Relaxed crystal structures

Zr3Mo2N6 (P-6m2), relaxed in r2SCAN:
{"group": "P-6m2", "cell": {"a": 3.078, "c": 14.758}, "sites": [["Zr", "1a", 0, 0, 0], ["N", "2h", "1/3", "2/3", 0.0962], ["Zr", "2i", "2/3", "1/3", 0.1861], ["N", "2g", 0, 0, 0.2877], ["Mo", "2h", "1/3", "2/3", 0.3699], ["N", "2g", 0, 0, 0.4533]]}

Zr9N10 (R-3m), relaxed in r2SCAN:
{"group": "R-3m", "cell": {"a": 3.231, "c": 75.866}, "sites": [["Zr", "3a", 0, 0, 0], ["Zr", "6c", 0, 0, 0.7021], ["Zr", "6c", 0, 0, 0.0709], ["Zr", "6c", 0, 0, 0.4398], ["Zr", "6c", 0, 0, 0.1417], ["N", "6c", 0, 0, 0.3501], ["N", "6c", 0, 0, 0.3875], ["N", "6c", 0, 0, 0.7543], ["N", "6c", 0, 0, 0.7916], ["N", "6c", 0, 0, 0.4906]]}

Zr14N15 (P-3m1), relaxed in r2SCAN:
{"group": "P-3m1", "cell": {"a": 3.29, "c": 37.627}, "sites": [["N", "1a", 0, 0, 0], ["Zr", "2d", "1/3", "2/3", 0.0349], ["N", "2d", "2/3", "1/3", 0.0695], ["Zr", "2c", 0, 0, 0.1042], ["N", "2d", "1/3", "2/3", 0.139], ["Zr", "2d", "2/3", "1/3", 0.1739], ["N", "2c", 0, 0, 0.2087], ["Zr", "2d", "1/3", "2/3", 0.2434], ["N", "2d", "2/3", "1/3", 0.2778], ["Zr", "2c", 0, 0, 0.3126], ["N", "2d", "1/3", "2/3", 0.3485], ["Zr", "2d", "2/3", "1/3", 0.3829], ["N", "2c", 0, 0, 0.4144], ["Zr", "2d", "1/3", "2/3", 0.4595], ["N", "2d", "2/3", "1/3", 0.4761]]}

Zr17N18 (R-3m), relaxed in r2SCAN:
{"group": "R-3m", "cell": {"a": 3.248, "c": 140.017}, "sites": [["Zr", "3a", 0, 0, 0], ["Zr", "6c", 0, 0, 0.3525], ["Zr", "6c", 0, 0, 0.0384], ["Zr", "6c", 0, 0, 0.7241], ["Zr", "6c", 0, 0, 0.0767], ["Zr", "6c", 0, 0, 0.4291], ["Zr", "6c", 0, 0, 0.1151], ["Zr", "6c", 0, 0, 0.8011], ["Zr", "6c", 0, 0, 0.1553], ["N", "6c", 0, 0, 0.6757], ["N", "6c", 0, 0, 0.6959], ["N", "6c", 0, 0, 0.3807], ["N", "6c", 0, 0, 0.4009], ["N", "6c", 0, 0, 0.7523], ["N", "6c", 0, 0, 0.7725], ["N", "6c", 0, 0, 0.4572], ["N", "6c", 0, 0, 0.4766], ["N", "6c", 0, 0, 0.8267]]}

Zr8N9 (P-3m1), relaxed in r2SCAN:
{"group": "P-3m1", "cell": {"a": 3.32, "c": 21.768}, "sites": [["N", "1a", 0, 0, 0], ["Zr", "2d", "1/3", "2/3", 0.06], ["N", "2d", "2/3", "1/3", 0.119], ["Zr", "2c", 0, 0, 0.1786], ["N", "2d", "1/3", "2/3", 0.2403], ["Zr", "2d", "2/3", "1/3", 0.2997], ["N", "2c", 0, 0, 0.3536], ["Zr", "2d", "1/3", "2/3", 0.4315], ["N", "2d", "2/3", "1/3", 0.4591]]}

Zr5N6 (R-3m), relaxed in PBEsol:
{"group": "R-3m", "cell": {"a": 3.39, "c": 43.024}, "sites": [["Zr", "3a", 0, 0, 0], ["Zr", "6c", 0, 0, 0.7265], ["Zr", "6c", 0, 0, 0.132], ["N", "6c", 0, 0, 0.3633], ["N", "6c", 0, 0, 0.0835], ["N", "6c", 0, 0, 0.81]]}

Zr16N17 (P-3m1), relaxed in r2SCAN:
{"group": "P-3m1", "cell": {"a": 3.3, "c": 43.611}, "sites": [["N", "1a", 0, 0, 0], ["Zr", "2d", "1/3", "2/3", 0.0299], ["N", "2d", "2/3", "1/3", 0.0598], ["Zr", "2c", 0, 0, 0.0897], ["N", "2d", "1/3", "2/3", 0.1197], ["Zr", "2d", "2/3", "1/3", 0.1496], ["N", "2c", 0, 0, 0.1794], ["Zr", "2d", "1/3", "2/3", 0.2094], ["N", "2d", "2/3", "1/3", 0.2394], ["Zr", "2c", 0, 0, 0.2693], ["N", "2d", "1/3", "2/3", 0.2989], ["Zr", "2d", "2/3", "1/3", 0.3287], ["N", "2c", 0, 0, 0.3596], ["Zr", "2d", "1/3", "2/3", 0.3898], ["N", "2d", "2/3", "1/3", 0.4145], ["Zr", "2d", "2/3", "1/3", 0.4626], ["N", "2d", "1/3", "2/3", 0.476]]}

Zr16N17 (R-3m), relaxed in r2SCAN:
{"group": "R-3m", "cell": {"a": 3.272, "c": 133.426}, "sites": [["N", "3a", 0, 0, 0], ["Zr", "6c", 0, 0, 0.6766], ["Zr", "6c", 0, 0, 0.0299], ["Zr", "6c", 0, 0, 0.7166], ["Zr", "6c", 0, 0, 0.4033], ["Zr", "6c", 0, 0, 0.7567], ["Zr", "6c", 0, 0, 0.11], ["Zr", "6c", 0, 0, 0.7967], ["Zr", "6c", 0, 0, 0.154], ["N", "6c", 0, 0, 0.3528], ["N", "6c", 0, 0, 0.3738], ["N", "6c", 0, 0, 0.0594], ["N", "6c", 0, 0, 0.0805], ["N", "6c", 0, 0, 0.4326], ["N", "6c", 0, 0, 0.4538], ["N", "6c", 0, 0, 0.1383], ["N", "6c", 0, 0, 0.8253]]}

Zr16N17 (R-3m), relaxed in r2SCAN:
{"group": "R-3m", "cell": {"a": 3.3, "c": 130.908}, "sites": [["N", "3a", 0, 0, 0], ["Zr", "6c", 0, 0, 0.3433], ["Zr", "6c", 0, 0, 0.0299], ["Zr", "6c", 0, 0, 0.7165], ["Zr", "6c", 0, 0, 0.4031], ["Zr", "6c", 0, 0, 0.0898], ["Zr", "6c", 0, 0, 0.7763], ["Zr", "6c", 0, 0, 0.4633], ["Zr", "6c", 0, 0, 0.821], ["N", "6c", 0, 0, 0.6866], ["N", "6c", 0, 0, 0.3732], ["N", "6c", 0, 0, 0.0598], ["N", "6c", 0, 0, 0.7464], ["N", "6c", 0, 0, 0.433], ["N", "6c", 0, 0, 0.1198], ["N", "6c", 0, 0, 0.8048], ["N", "6c", 0, 0, 0.1587]]}

Zr16N17 (P-1), relaxed in r2SCAN:
{"group": "P-1", "cell": {"a": 5.606, "b": 7.232, "c": 10.222, "alpha": 98.07, "beta": 90, "gamma": 97.43}, "sites": [["N", "1b", 0, 0, 0.5], ["N", "2i", 0.1831, 0.062, 0.2128], ["N", "2i", 0.5325, 0.1771, 0.6219], ["N", "2i", 0.8761, 0.3076, 0.031], ["N", "2i", 0.2356, 0.4125, 0.44], ["N", "2i", 0.5895, 0.5292, 0.8541], ["N", "2i", 0.9359, 0.6451, 0.2635], ["N", "2i", 0.2961, 0.7639, 0.6778], ["N", "2i", 0.6287, 0.8793, 0.0914], ["Zr", "2i", 0.3584, 0.1182, 0.4151], ["Zr", "2i", 0.7243, 0.231, 0.8247], ["Zr", "2i", 0.0552, 0.3434, 0.2304], ["Zr", "2i", 0.4124, 0.4697, 0.6497], ["Zr", "2i", 0.7649, 0.6011, 0.0564], ["Zr", "2i", 0.1143, 0.7072, 0.4705], ["Zr", "2i", 0.4709, 0.83, 0.8869], ["Zr", "2i", 0.8211, 0.9441, 0.2868]]}

Zr16N17 (R-3m), relaxed in r2SCAN:
{"group": "R-3m", "cell": {"a": 3.283, "c": 128.841}, "sites": [["N", "3a", 0, 0, 0], ["Zr", "6c", 0, 0, 0.6768], ["Zr", "6c", 0, 0, 0.0305], ["Zr", "6c", 0, 0, 0.3842], ["Zr", "6c", 0, 0, 0.7379], ["Zr", "6c", 0, 0, 0.0916], ["Zr", "6c", 0, 0, 0.4452], ["Zr", "6c", 0, 0, 0.7991], ["Zr", "6c", 0, 0, 0.1548], ["N", "6c", 0, 0, 0.3537], ["N", "6c", 0, 0, 0.7074], ["N", "6c", 0, 0, 0.061], ["N", "6c", 0, 0, 0.4147], ["N", "6c", 0, 0, 0.7683], ["N", "6c", 0, 0, 0.1223], ["N", "6c", 0, 0, 0.4749], ["N", "6c", 0, 0, 0.8263]]}
